Relaxed structures from a DFT study of F on O's site in amorphous Ga-Zn oxide (Ga:Zn = 1:1)

They can include metastable forms and reference structures, such as a clean host or a free molecule. Learned potentials proposed many of the starting structures, and made any amorphous part.

A periodic cell (FGa36O89Zn36, charge +1), relaxed in r2SCAN:
162
Lattice="12.613 0 0 0 12.613 0 0 0 12.613" pbc="T T T"
O 4.481 8.754 0.043
O 11.931 10.613 0.007
O 2.516 10.508 0.112
O 10.45 0.627 0.163
Zn 6.143 6.908 0.401
O 0.021 7.452 0.526
O 8.655 10.93 0.654
O 6.378 1.127 0.849
Zn 6.779 3.048 0.873
O 6.967 8.624 1.027
O 0.852 3.12 1.097
Zn 9.087 5.237 1.116
O 3.858 0.115 1.164
Zn 4.013 2.069 1.261
O 8.529 3.461 1.34
O 11.136 5.123 1.311
Zn 8.944 8.688 1.31
Zn 0.11 1.336 1.37
Zn 9.471 1.832 1.389
Ga 3.405 9.457 1.449
Ga 4.381 5.25 1.71
Ga 5.601 12.208 1.707
Ga 11.98 10.995 1.795
O 0.739 12.223 1.765
O 5.2 3.554 1.952
Ga 0.511 7.892 2.227
O 5.762 6.358 2.266
O 11.237 2.055 2.397
O 2.768 5.159 2.447
O 8.771 6.734 2.358
Ga 8.825 11.473 2.421
Ga 1.883 3.608 2.539
O 2.353 8.283 2.453
O 4.704 10.271 2.54
Zn 2.444 12.438 2.518
Ga 11.518 3.841 2.574
Zn 6.603 9.526 2.838
O 12.37 9.49 2.817
O 6.898 11.507 2.828
O 8.752 0.726 2.865
O 2.803 2.018 2.879
O 10.676 11.656 2.859
O 8.798 9.619 3.03
Ga 7.183 6.726 3.397
Zn 10.436 6.39 3.468
O 12.389 6.74 3.508
Zn 10.593 0.762 3.739
O 0.446 3.96 3.657
O 5.048 0.472 3.834
Zn 5.86 3.822 3.751
O 10.272 4.394 3.884
Zn 7.136 0.758 3.963
O 2.74 11.32 4.055
Ga 4.537 11.241 4.215
Zn 2.418 7.807 4.339
O 6.897 8.3 4.372
Ga 3.775 1.744 4.496
O 6.963 5.294 4.54
Zn 8.519 3.985 4.606
Ga 12.262 10.004 4.624
O 7.172 2.617 4.653
Ga 0.581 5.519 4.677
Ga 8.937 8.93 4.746
O 9.501 7.165 4.976
O 4.445 3.399 5.057
O 12.58 11.739 5.123
O 2.22 6.095 5.181
O 0.97 8.878 5.332
O 10.601 9.727 5.299
O 10.44 1.641 5.493
O 2.532 1.171 5.617
Zn 1.812 12.051 5.609
Zn 10.913 3.53 5.662
O 5.466 10.73 5.699
O 7.692 12.607 5.725
F 3.561 8.586 5.889
Zn 3.288 4.728 6.043
O 12.224 4.861 6.106
Zn 6.042 2.68 6.295
Zn 6.449 9.011 6.296
Zn 6.408 5.689 6.384
O 8.29 9.689 6.369
Zn 11.829 0.257 6.466
Ga 9.049 0.896 6.524
O 9.279 4.488 6.482
Ga 9.301 6.359 6.603
Ga 6.19 12.127 6.683
Ga 1.933 9.274 6.794
O 5.23 1.095 6.892
Ga 9.91 10.396 6.883
O 7.653 6.934 7.138
O 4.571 5.795 7.229
O 2.113 10.979 7.293
O 10.121 12.171 7.288
Zn 2.226 1.773 7.402
O 2.45 3.695 7.428
O 0.365 1.251 7.492
O 6.548 4.065 7.502
O 10.765 6.727 7.745
Ga 11.97 5.315 7.847
Zn 4.057 7.558 7.788
O 8.546 1.76 8.034
Zn 8.407 3.691 8.102
O 5.639 8.631 8.085
O 2.257 8.199 8.225
O 10.995 9.783 8.22
O 6.017 11.916 8.531
O 11.25 3.862 8.71
Ga 5.114 4.666 8.706
O 3.057 0.598 8.787
Ga 4.874 0.888 8.763
O 0.84 5.796 8.825
Zn 7.103 7.46 8.947
Zn 12.328 2.182 8.95
Ga 10.716 8.136 8.953
Ga 2.017 4.317 9.06
Ga 2.334 11.556 9.056
O 4.823 2.831 9.182
Zn 5.526 10.21 9.284
Zn 9.202 0.604 9.41
Ga 1.154 7.48 9.542
Zn 11.606 11.236 9.537
O 6.25 5.799 9.717
O 9.005 7.855 9.652
O 11.131 0.754 9.796
O 3.499 5.04 9.902
O 1.218 2.98 10.014
O 8.745 4.23 9.975
O 12.176 8.203 10.102
O 3.713 10.698 10.131
O 0.847 11.262 10.085
Ga 10.55 4.208 10.402
O 9.868 11.005 10.445
O 6.774 9.374 10.639
O 5.013 0.803 10.831
Zn 8.727 9.494 10.763
Ga 7.228 4.775 10.893
O 2.352 7.517 10.925
Ga 4.642 2.706 10.994
O 8.201 0.39 11.066
O 10.987 5.832 11.175
Zn 3.1 9.218 11.26
Zn 9.341 6.841 11.361
Ga 11.516 1.375 11.476
Ga 2.974 5.87 11.515
O 11.361 3.165 11.626
O 6.245 3.404 11.622
Ga 6.569 0.391 11.768
Ga 1.393 3.011 11.881
O 1.322 5.038 11.929
Zn 3.875 11.87 11.893
O 0.658 1.079 12.002
Zn 11.73 8.805 11.994
Ga 9.481 11.891 12.003
Zn 0.928 11.629 12.059
O 3.288 2.831 12.2
O 7.802 5.949 12.229
O 9.79 8.489 12.242
Ga 6.129 9.595 12.335
Ga 12.278 5.702 12.545
O 5.796 11.393 12.511
O 4.449 5.849 12.58

A periodic cell (FGa36O89Zn36, charge +1), relaxed in HSE06:
162
Lattice="12.613 0 0 0 12.613 0 0 0 12.613" pbc="T T T"
O 4.47 8.768 0.046
O 11.95 10.595 0.037
O 10.435 0.63 0.148
O 2.519 10.523 0.123
Zn 6.162 6.887 0.408
O 0.02 7.445 0.537
O 8.651 10.934 0.656
O 6.396 1.119 0.832
Zn 6.771 3.044 0.862
O 6.953 8.62 1.021
O 0.865 3.114 1.092
Zn 9.09 5.226 1.123
O 3.877 0.12 1.173
Zn 4.003 2.074 1.267
O 8.52 3.456 1.329
O 11.141 5.114 1.312
Zn 8.927 8.682 1.312
Zn 0.107 1.341 1.366
Zn 9.464 1.829 1.391
Ga 3.405 9.462 1.454
Ga 4.382 5.248 1.7
Ga 5.616 12.214 1.692
Ga 11.993 10.997 1.815
O 0.733 12.236 1.792
O 5.201 3.556 1.948
Ga 0.51 7.896 2.23
O 5.766 6.343 2.266
O 11.232 2.062 2.389
O 2.774 5.15 2.434
O 8.764 6.726 2.363
Ga 8.824 11.469 2.419
Ga 1.879 3.612 2.536
O 2.348 8.291 2.455
O 4.704 10.267 2.54
Zn 2.449 12.439 2.515
Ga 11.513 3.841 2.58
Zn 6.601 9.526 2.834
O 12.381 9.491 2.832
O 6.889 11.51 2.825
O 8.747 0.714 2.862
O 2.801 2.029 2.884
O 10.671 11.655 2.854
O 8.792 9.622 3.031
Ga 7.179 6.724 3.399
Zn 10.434 6.384 3.476
O 12.39 6.742 3.507
O 0.443 3.967 3.648
Zn 10.583 0.767 3.723
O 5.049 0.485 3.839
Zn 5.851 3.826 3.753
O 10.269 4.389 3.885
Zn 7.14 0.76 3.971
O 2.76 11.325 4.05
Ga 4.553 11.257 4.199
Zn 2.422 7.808 4.344
O 6.895 8.297 4.364
Ga 3.769 1.745 4.497
O 6.957 5.299 4.542
O 7.166 2.625 4.647
Zn 8.511 3.996 4.621
Ga 12.271 9.989 4.638
Ga 0.58 5.521 4.672
Ga 8.939 8.927 4.74
O 9.502 7.168 4.978
O 4.438 3.396 5.055
O 12.595 11.716 5.142
O 2.222 6.083 5.16
O 0.976 8.869 5.348
O 10.606 9.714 5.295
O 10.434 1.639 5.482
O 2.536 1.16 5.615
Zn 1.83 12.033 5.606
O 7.683 0.009 5.742
Zn 10.918 3.531 5.662
O 5.467 10.751 5.692
F 3.565 8.585 5.895
Zn 3.286 4.731 6.054
O 12.228 4.869 6.103
Zn 6.034 2.683 6.286
Zn 6.447 9.043 6.285
Zn 11.835 0.266 6.448
Zn 6.415 5.685 6.395
O 8.298 9.689 6.355
Ga 9.06 0.886 6.524
O 9.287 4.493 6.481
Ga 9.313 6.361 6.601
Ga 6.177 12.143 6.686
Ga 1.936 9.265 6.806
O 5.225 1.104 6.901
Ga 9.917 10.391 6.87
O 7.669 6.918 7.141
O 4.575 5.792 7.238
O 2.116 10.966 7.303
O 10.133 12.162 7.261
Zn 2.208 1.778 7.391
O 2.451 3.7 7.44
O 0.34 1.297 7.47
O 6.545 4.058 7.505
O 10.773 6.731 7.74
Ga 11.978 5.322 7.841
Zn 4.067 7.558 7.795
O 8.563 1.766 8.021
Zn 8.406 3.694 8.097
O 5.649 8.633 8.079
O 2.257 8.186 8.225
O 10.981 9.78 8.218
O 5.997 11.922 8.525
O 11.255 3.881 8.713
Ga 5.115 4.663 8.708
O 3.046 0.595 8.783
Ga 4.858 0.891 8.761
O 0.842 5.794 8.826
Zn 7.109 7.453 8.934
Ga 10.718 8.136 8.949
Zn 12.322 2.191 8.955
Ga 2.019 4.318 9.069
Ga 2.335 11.553 9.059
O 4.817 2.833 9.187
Zn 5.527 10.212 9.285
Zn 9.196 0.655 9.427
Ga 1.153 7.474 9.543
Zn 11.596 11.237 9.531
O 6.257 5.789 9.713
O 9.012 7.854 9.651
O 11.123 0.762 9.8
O 3.496 5.044 9.908
O 1.215 2.987 10.023
O 8.751 4.225 9.976
O 12.175 8.199 10.095
O 3.706 10.694 10.131
O 0.842 11.27 10.077
Ga 10.555 4.215 10.399
O 9.888 10.982 10.475
O 6.771 9.385 10.648
O 5.016 0.805 10.827
Zn 8.727 9.486 10.77
Ga 7.236 4.77 10.887
O 2.347 7.518 10.924
Ga 4.646 2.702 10.994
O 8.193 0.366 11.056
O 10.99 5.826 11.188
Zn 3.088 9.222 11.273
Zn 9.347 6.841 11.354
Ga 11.511 1.376 11.478
Ga 2.97 5.875 11.515
O 11.354 3.16 11.612
O 6.245 3.408 11.612
Ga 6.565 0.384 11.757
Ga 1.399 3.01 11.883
O 1.325 5.04 11.937
Zn 3.881 11.864 11.901
O 0.646 1.075 12.004
Zn 11.722 8.796 12.003
Ga 9.476 11.887 12.004
Zn 0.912 11.62 12.053
O 3.292 2.821 12.194
O 7.811 5.938 12.22
O 9.785 8.479 12.251
Ga 6.116 9.592 12.335
O 5.798 11.392 12.508
Ga 12.281 5.699 12.552
O 4.444 5.859 12.58

A periodic cell (FGa36O89Zn36, charge -1), relaxed in r2SCAN:
162
Lattice="12.613 0 0 0 12.613 0 0 0 12.613" pbc="T T T"
O 4.585 8.735 0.015
O 12.013 10.591 -0.001
O 10.385 0.691 0.109
O 2.571 10.438 0.137
Zn 6.056 7.016 0.357
O 0.03 7.464 0.538
O 8.585 10.987 0.563
O 6.452 1.185 0.798
Zn 6.754 3.103 0.834
O 0.831 3.14 1.088
Zn 9.088 5.256 1.106
O 7.01 8.647 1.051
O 3.87 0.15 1.163
Zn 3.96 2.133 1.277
O 8.522 3.481 1.286
O 11.128 5.115 1.278
Zn 8.974 8.666 1.334
Zn 0.141 1.334 1.393
Zn 9.452 1.848 1.411
Ga 3.435 9.301 1.441
Ga 4.379 5.287 1.723
O 0.802 12.217 1.744
Ga 12.024 10.993 1.782
O 5.207 3.604 1.945
Ga 5.594 12.513 1.904
O 5.74 6.428 2.226
Ga 0.498 7.903 2.265
Ga 8.788 11.492 2.35
O 11.241 2.068 2.391
O 2.753 5.176 2.426
O 8.794 6.732 2.358
Ga 1.86 3.637 2.537
O 2.32 8.199 2.465
Zn 2.521 12.368 2.518
Ga 11.515 3.862 2.566
O 6.855 11.49 2.749
O 10.673 11.745 2.698
O 12.363 9.517 2.848
O 4.569 9.847 2.788
O 8.733 0.732 2.876
O 2.755 2.051 2.858
Zn 6.528 9.578 2.856
O 8.9 9.687 2.973
Ga 7.166 6.752 3.346
O 5.234 0.949 3.527
Zn 10.416 6.41 3.503
O 12.348 6.731 3.483
Zn 10.602 0.749 3.731
O 0.433 4.004 3.656
Zn 5.901 3.751 3.761
O 10.265 4.409 3.876
Zn 7.155 0.836 3.996
O 2.826 11.486 4.137
O 7.073 8.341 4.28
Ga 3.811 1.763 4.435
O 6.951 5.325 4.499
Zn 2.625 7.905 4.462
Ga 3.952 10.122 4.581
Zn 8.519 4.09 4.67
Ga 0.598 5.586 4.664
Ga 8.911 8.99 4.711
Ga 12.206 10.041 4.669
O 7.263 2.663 4.777
O 9.604 7.265 5.025
O 4.453 3.436 5.062
O 12.533 11.819 5.079
O 2.244 6.142 5.163
O 10.489 9.949 5.26
O 0.735 8.828 5.438
O 10.401 1.647 5.484
O 2.518 1.287 5.558
Zn 10.921 3.549 5.645
Zn 1.76 12.176 5.604
F 5.001 7.522 5.739
O 5.386 10.555 5.711
O 7.63 12.552 5.702
Zn 3.256 4.721 6.049
O 12.234 4.894 6.08
Zn 6.012 2.698 6.332
Zn 6.244 5.797 6.317
Zn 6.441 8.894 6.327
O 8.247 9.657 6.404
Zn 11.739 0.261 6.475
Ga 8.944 0.935 6.475
O 9.331 4.548 6.495
Ga 9.298 6.419 6.61
Ga 2.08 9.327 6.553
Ga 6.061 12.039 6.565
O 5.192 1.068 6.812
Ga 9.819 10.441 6.911
O 7.627 6.914 7.13
O 2.069 11.011 7.244
O 10.009 12.229 7.329
Zn 2.22 1.767 7.378
O 2.325 3.691 7.396
O 4.444 5.67 7.367
O 0.354 1.198 7.481
O 6.557 4.131 7.459
Zn 4.133 7.535 7.705
Ga 12.008 5.353 7.82
O 10.777 6.747 7.76
O 8.503 1.828 7.988
Zn 8.39 3.76 8.073
O 2.345 8.251 8.052
O 5.657 8.606 8.227
O 10.958 9.83 8.208
O 5.97 11.893 8.447
O 3.056 0.595 8.75
Ga 4.881 0.857 8.718
O 11.297 3.896 8.691
Ga 5.159 4.633 8.73
O 0.89 5.838 8.789
Zn 12.349 2.192 8.921
Ga 10.751 8.172 8.942
Ga 2.028 4.322 9.049
Zn 7.129 7.454 8.954
Ga 2.348 11.538 9.011
O 4.855 2.792 9.133
Zn 9.213 0.625 9.313
Zn 5.56 10.219 9.316
Ga 1.243 7.565 9.397
Zn 11.639 11.246 9.544
O 6.264 5.799 9.731
O 9.038 7.877 9.655
O 11.126 0.793 9.776
O 1.214 2.986 10.005
O 8.764 4.252 9.967
O 3.516 4.902 9.986
O 12.255 8.245 10.04
O 3.717 10.715 10.125
O 0.874 11.289 10.08
Ga 10.577 4.243 10.373
O 9.929 11.011 10.458
O 6.843 9.469 10.688
O 5.005 0.807 10.806
O 2.43 7.522 10.804
Zn 8.78 9.512 10.793
O 8.149 0.378 10.944
Ga 7.248 4.793 10.905
Ga 4.614 2.705 10.954
O 11.001 5.87 11.153
Zn 3.19 9.202 11.243
Zn 9.343 6.863 11.366
Ga 11.51 1.404 11.463
Ga 2.956 5.87 11.492
O 11.4 3.201 11.591
O 6.21 3.442 11.586
Ga 6.551 0.371 11.758
Ga 1.372 3.025 11.873
O 1.308 5.057 11.919
Zn 3.898 11.844 11.939
Ga 9.425 11.963 11.937
O 0.641 1.084 12.008
Zn 11.781 8.801 11.966
Zn 0.982 11.623 12.06
O 3.269 2.815 12.181
O 7.797 5.986 12.227
O 9.836 8.495 12.261
Ga 6.238 9.702 12.394
Ga 12.276 5.726 12.54
O 5.764 11.442 12.542
O 4.404 5.884 12.587

A periodic cell (FGa36O89Zn36, charge -1), relaxed in HSE06:
162
Lattice="12.613 0 0 0 12.613 0 0 0 12.613" pbc="T T T"
O 4.578 8.747 0.023
O 12.019 10.575 0.024
O 10.384 0.693 0.1
O 2.573 10.445 0.153
Zn 6.065 7.007 0.36
O 0.019 7.451 0.541
O 8.584 10.993 0.563
O 6.441 1.188 0.79
Zn 6.749 3.104 0.829
O 6.999 8.649 1.047
O 0.844 3.135 1.079
Zn 9.089 5.247 1.106
O 3.88 0.147 1.174
Zn 3.958 2.133 1.28
O 8.515 3.478 1.283
O 11.132 5.104 1.276
Zn 8.958 8.659 1.338
Zn 0.138 1.339 1.387
Zn 9.448 1.848 1.403
Ga 3.433 9.297 1.452
Ga 4.378 5.288 1.711
Ga 12.024 10.995 1.799
O 0.79 12.225 1.762
O 5.205 3.61 1.941
Ga 5.599 12.533 1.913
O 5.749 6.411 2.22
Ga 0.484 7.902 2.259
Ga 8.782 11.487 2.346
O 11.237 2.075 2.382
O 2.758 5.172 2.412
O 8.791 6.724 2.358
Ga 1.856 3.645 2.528
O 2.3 8.202 2.455
Zn 2.516 12.359 2.512
Ga 11.508 3.862 2.569
O 6.844 11.489 2.741
O 10.664 11.746 2.697
O 4.558 9.802 2.814
O 8.72 0.724 2.864
O 2.753 2.067 2.858
O 12.363 9.514 2.854
Zn 6.519 9.579 2.855
O 8.902 9.69 2.975
Ga 7.165 6.751 3.344
O 5.236 0.964 3.526
Zn 10.411 6.402 3.509
O 12.345 6.73 3.482
O 0.43 4.008 3.642
Zn 10.58 0.761 3.711
Zn 5.89 3.76 3.761
O 10.262 4.402 3.878
Zn 7.159 0.844 4.007
O 2.853 11.49 4.131
O 7.081 8.339 4.268
Ga 3.805 1.771 4.427
Zn 2.584 7.891 4.445
O 6.947 5.332 4.497
Ga 3.96 10.124 4.601
Zn 8.509 4.1 4.68
Ga 0.589 5.581 4.659
Ga 8.914 8.983 4.704
Ga 12.221 10.02 4.677
O 7.253 2.674 4.766
O 9.596 7.258 5.024
O 4.446 3.435 5.06
O 2.235 6.124 5.149
O 12.556 11.788 5.093
O 10.509 9.911 5.262
O 0.765 8.818 5.434
O 10.397 1.641 5.475
O 2.534 1.274 5.558
Zn 10.918 3.549 5.646
Zn 1.782 12.16 5.6
F 5.021 7.533 5.749
O 5.395 10.572 5.721
O 7.625 12.571 5.718
Zn 3.254 4.724 6.061
O 12.235 4.894 6.079
Zn 6.003 2.701 6.321
Zn 6.255 5.798 6.325
Zn 6.448 8.915 6.331
O 8.261 9.66 6.386
Zn 11.755 0.265 6.452
Ga 8.964 0.917 6.483
O 9.333 4.55 6.495
Ga 9.307 6.418 6.61
Ga 2.101 9.329 6.556
Ga 6.06 12.052 6.579
O 5.199 1.074 6.831
Ga 9.835 10.43 6.896
O 7.643 6.906 7.138
O 2.073 11.005 7.257
O 10.034 12.213 7.3
Zn 2.209 1.772 7.369
O 2.329 3.695 7.409
O 4.454 5.672 7.368
O 0.338 1.234 7.462
O 6.553 4.124 7.462
Zn 4.145 7.539 7.706
Ga 12.012 5.359 7.815
O 10.784 6.751 7.754
O 8.528 1.824 7.983
O 2.348 8.241 8.046
Zn 8.385 3.754 8.069
O 5.668 8.611 8.23
O 10.949 9.825 8.21
O 5.962 11.9 8.454
O 3.052 0.594 8.749
Ga 4.871 0.861 8.723
O 11.301 3.912 8.692
Ga 5.157 4.633 8.73
O 0.89 5.84 8.786
Zn 12.343 2.2 8.921
Zn 7.132 7.449 8.949
Ga 10.755 8.17 8.938
Ga 2.347 11.54 9.018
O 4.85 2.8 9.142
Ga 2.026 4.325 9.056
Zn 9.205 0.661 9.342
Zn 5.561 10.223 9.322
Ga 1.246 7.562 9.392
Zn 11.629 11.252 9.533
O 6.269 5.791 9.727
O 9.046 7.881 9.653
O 11.122 0.802 9.78
O 1.208 2.995 10.012
O 8.766 4.248 9.964
O 3.508 4.919 9.981
O 12.257 8.24 10.031
O 3.708 10.713 10.131
O 0.868 11.297 10.076
Ga 10.576 4.248 10.367
O 9.932 11.012 10.473
O 6.842 9.475 10.698
O 5.015 0.812 10.802
O 2.421 7.527 10.804
Zn 8.781 9.512 10.796
Ga 7.255 4.79 10.898
O 8.146 0.379 10.958
Ga 4.627 2.701 10.957
O 10.999 5.862 11.16
Zn 3.18 9.206 11.259
Zn 9.348 6.868 11.357
Ga 11.51 1.408 11.463
Ga 2.951 5.877 11.488
O 11.383 3.198 11.579
O 6.213 3.45 11.582
Ga 6.548 0.366 11.76
Ga 1.385 3.022 11.872
O 1.31 5.058 11.924
Ga 9.426 11.964 11.942
O 0.634 1.083 12.008
Zn 11.772 8.792 11.973
Zn 3.906 11.833 11.953
Zn 0.962 11.613 12.058
O 3.277 2.807 12.174
O 7.806 5.98 12.217
O 9.829 8.493 12.264
Ga 6.23 9.703 12.396
Ga 12.276 5.716 12.54
O 5.768 11.443 12.536
O 4.395 5.896 12.584
